Relaxed structures: Zn(0001) on ZrC(001) (rock salt structure)

The metal film is strained to fit the substrate, and the learned potential PET-MAD placed it. DFT then relaxed the substrate's upper half and the film's two nearest planes, with the rest of the film rigid.

The interface (32 C, 60 Zn and 32 Zr atoms), relaxed in r2SCAN+rVV10:
124
Lattice="6.651 6.651 0 -6.651 6.651 0 0 0 28.1579" pbc="T T F"
C 0 -0.001 5.5
C -3.325 3.325 5.5
C 0 3.325 5.5
C 3.326 3.325 5.5
C 3.326 6.65 5.5
C -3.325 6.65 5.5
C 0 6.65 5.5
C 0 9.976 5.5
Zr -1.663 1.663 5.564
Zr 1.663 1.663 5.564
Zr -4.988 4.988 5.564
Zr -1.663 4.988 5.564
Zr 1.663 4.988 5.564
Zr 4.988 4.988 5.564
Zr -1.663 8.314 5.564
Zr 1.663 8.314 5.564
Zr 0 0 7.835
C -1.663 1.663 7.835
C 1.663 1.663 7.835
Zr -3.325 3.326 7.835
Zr 0 3.325 7.835
Zr 3.325 3.325 7.835
C -4.988 4.988 7.835
C -1.663 4.988 7.835
C 1.663 4.988 7.835
C 4.988 4.988 7.835
Zr -3.325 6.651 7.835
Zr 0 6.651 7.835
Zr 3.325 6.651 7.835
C -1.663 8.314 7.835
C 1.663 8.314 7.835
Zr 0 9.977 7.835
C 0 0.001 10.201
Zr 1.659 1.667 10.171
C -3.324 3.326 10.206
C -0.004 3.326 10.205
C 3.321 3.326 10.208
Zr -4.987 4.988 10.164
Zr -1.659 4.995 10.168
Zr 1.659 4.985 10.171
Zr 4.987 4.992 10.169
C 3.325 6.649 10.203
C -3.326 6.654 10.203
C -0.001 6.651 10.201
Zr -1.665 8.312 10.169
Zr 1.664 8.315 10.164
Zr 4.992 8.308 10.168
C 0 9.977 10.198
Zr -3.312 3.327 12.438
C 1.653 1.658 12.501
Zr -0.025 3.325 12.478
C -4.983 4.988 12.483
C -1.671 4.994 12.512
C 1.652 4.995 12.502
Zr -6.64 6.64 12.466
Zr -3.334 6.649 12.471
Zr 0.009 6.665 12.465
Zr 3.316 6.652 12.471
C -1.658 8.325 12.487
C 1.668 8.314 12.483
C 4.981 8.308 12.511
Zr -3.319 9.979 12.475
Zr 0.002 9.977 12.459
C -1.658 11.63 12.487
Zn 1.573 1.773 14.509
Zn 1.527 4.888 14.512
Zn 5.022 5.13 14.52
Zn -1.641 5.233 14.549
Zn 4.984 8.062 14.546
Zn -1.662 8.185 14.519
Zn 1.778 8.563 14.52
Zn 1.755 11.387 14.521
Zn -0.336 3.304 15.635
Zn 3.1 6.619 15.627
Zn -3.543 6.657 15.627
Zn -3.219 10.008 15.57
Zn -6.387 6.445 15.714
Zn 0.247 6.897 15.718
Zn -0.081 9.962 15.679
Zn -2.471 4.643 16.995
Zn 4.171 8.667 16.993
Zn 1.82 1.945 17.139
Zn 1.808 4.725 17.145
Zn 1.929 7.38 17.845
Zn -0.327 8.631 17.842
Zn 2.045 9.987 17.822
Zn -0.327 11.347 17.818
Zn -4.72 5.943 17.854
Zn -0.356 0.751 18.019
Zn -0.356 5.926 18.023
Zn 4.098 6.002 17.962
Zn -2.553 7.323 17.954
Zn -2.601 9.988 18.016
Zn -0.273 3.339 18.112
Zn 0.39 2.009 20.259
Zn -1.827 3.34 20.259
Zn 2.607 3.339 20.259
Zn -4.044 4.67 20.259
Zn 0.39 4.67 20.259
Zn -1.827 6 20.259
Zn 2.607 6 20.259
Zn -4.044 7.33 20.259
Zn 0.39 7.33 20.259
Zn 4.824 7.33 20.259
Zn -1.827 8.66 20.259
Zn 2.607 8.66 20.259
Zn 0.39 9.991 20.259
Zn -1.827 11.321 20.259
Zn 0.39 12.651 20.259
Zn -0.349 0.679 22.63
Zn 1.868 2.009 22.63
Zn -0.349 3.34 22.63
Zn -2.566 4.67 22.63
Zn 1.868 4.67 22.63
Zn -4.783 6 22.63
Zn -0.349 6 22.63
Zn 4.085 6 22.63
Zn -2.566 7.33 22.63
Zn 1.868 7.33 22.63
Zn -0.349 8.66 22.63
Zn 4.085 8.66 22.63
Zn -2.566 9.991 22.63
Zn 1.868 9.991 22.63
Zn -0.349 11.321 22.63

The substrate's slab alone (32 C and 32 Zr atoms), relaxed in r2SCAN+rVV10:
64
Lattice="6.651 6.651 0 -6.651 6.651 0 0 0 28.1579" pbc="T T F"
C 0 -0.001 5.5
C -3.325 3.325 5.5
C 0 3.325 5.5
C 3.326 3.325 5.5
C 3.326 6.65 5.5
C -3.325 6.65 5.5
C 0 6.65 5.5
C 0 9.976 5.5
Zr -1.663 1.663 5.564
Zr 1.663 1.663 5.564
Zr -4.988 4.988 5.564
Zr -1.663 4.988 5.564
Zr 1.663 4.988 5.564
Zr 4.988 4.988 5.564
Zr -1.663 8.314 5.564
Zr 1.663 8.314 5.564
Zr 0 0 7.835
C -1.663 1.663 7.835
C 1.663 1.663 7.835
Zr -3.325 3.326 7.835
Zr 0 3.325 7.835
Zr 3.325 3.325 7.835
C -4.988 4.988 7.835
C -1.663 4.988 7.835
C 1.663 4.988 7.835
C 4.988 4.988 7.835
Zr -3.325 6.651 7.835
Zr 0 6.651 7.835
Zr 3.325 6.651 7.835
C -1.663 8.314 7.835
C 1.663 8.314 7.835
Zr 0 9.977 7.835
C 0 0 10.194
Zr -1.663 1.663 10.168
Zr 1.663 1.663 10.168
C -3.325 3.326 10.194
C 0 3.326 10.194
C 3.326 3.326 10.194
Zr -4.988 4.988 10.168
Zr -1.663 4.988 10.168
Zr 1.663 4.988 10.168
Zr 4.988 4.988 10.168
C -3.325 6.651 10.194
C 0 6.651 10.194
C 3.326 6.651 10.194
Zr -1.663 8.314 10.168
Zr 1.663 8.314 10.168
C 0 9.977 10.194
Zr 0 0 12.449
Zr -3.325 3.326 12.449
Zr 0 3.326 12.449
Zr 3.326 3.326 12.449
Zr -3.325 6.651 12.449
Zr 0 6.651 12.449
Zr 3.325 6.651 12.449
Zr 0 9.977 12.449
C -1.663 1.663 12.503
C 1.663 1.663 12.503
C -4.988 4.989 12.503
C -1.663 4.989 12.503
C 1.663 4.989 12.503
C 4.988 4.989 12.503
C -1.663 8.314 12.503
C 1.663 8.314 12.503

The strained film alone (60 Zn atoms), relaxed in r2SCAN+rVV10:
60
Lattice="6.651 6.651 0 -6.651 6.651 0 0 0 28.1579" pbc="T T F"
Zn 0.648 2.143 14.746
Zn -1.569 3.473 14.746
Zn 2.865 3.473 14.746
Zn -3.786 4.803 14.746
Zn 0.648 4.803 14.746
Zn -6.003 6.134 14.746
Zn -1.569 6.134 14.746
Zn 2.865 6.134 14.746
Zn -3.786 7.464 14.746
Zn 0.648 7.464 14.746
Zn 5.082 7.464 14.746
Zn -1.569 8.794 14.746
Zn 2.865 8.794 14.746
Zn 0.648 10.124 14.746
Zn -1.569 11.454 14.746
Zn -0.072 0.814 17.18
Zn -0.072 3.474 17.18
Zn -2.289 4.804 17.18
Zn 2.145 4.804 17.18
Zn -4.506 6.134 17.18
Zn -0.072 6.134 17.18
Zn 4.362 6.134 17.18
Zn -2.289 7.465 17.18
Zn 2.145 7.465 17.18
Zn -4.506 8.795 17.18
Zn -0.072 8.795 17.18
Zn 4.362 8.795 17.18
Zn -2.289 10.125 17.18
Zn 2.145 10.125 17.18
Zn -0.072 11.455 17.18
Zn 0.66 2.144 19.55
Zn -1.557 3.475 19.55
Zn 2.877 3.474 19.55
Zn -3.774 4.805 19.55
Zn 0.66 4.805 19.55
Zn -5.991 6.135 19.55
Zn -1.557 6.135 19.55
Zn 2.877 6.135 19.55
Zn -3.774 7.465 19.55
Zn 0.66 7.465 19.55
Zn 5.094 7.465 19.55
Zn -1.557 8.795 19.55
Zn 2.877 8.795 19.55
Zn 0.66 10.126 19.55
Zn -1.557 11.456 19.55
Zn -0.079 0.814 21.921
Zn 2.138 2.144 21.921
Zn -0.079 3.474 21.921
Zn -2.296 4.805 21.921
Zn 2.138 4.805 21.921
Zn -4.513 6.135 21.921
Zn -0.079 6.135 21.921
Zn 4.355 6.135 21.921
Zn -2.296 7.465 21.921
Zn 2.138 7.465 21.921
Zn -0.079 8.795 21.921
Zn 4.355 8.795 21.921
Zn -2.296 10.126 21.921
Zn 2.138 10.126 21.921
Zn -0.079 11.456 21.921
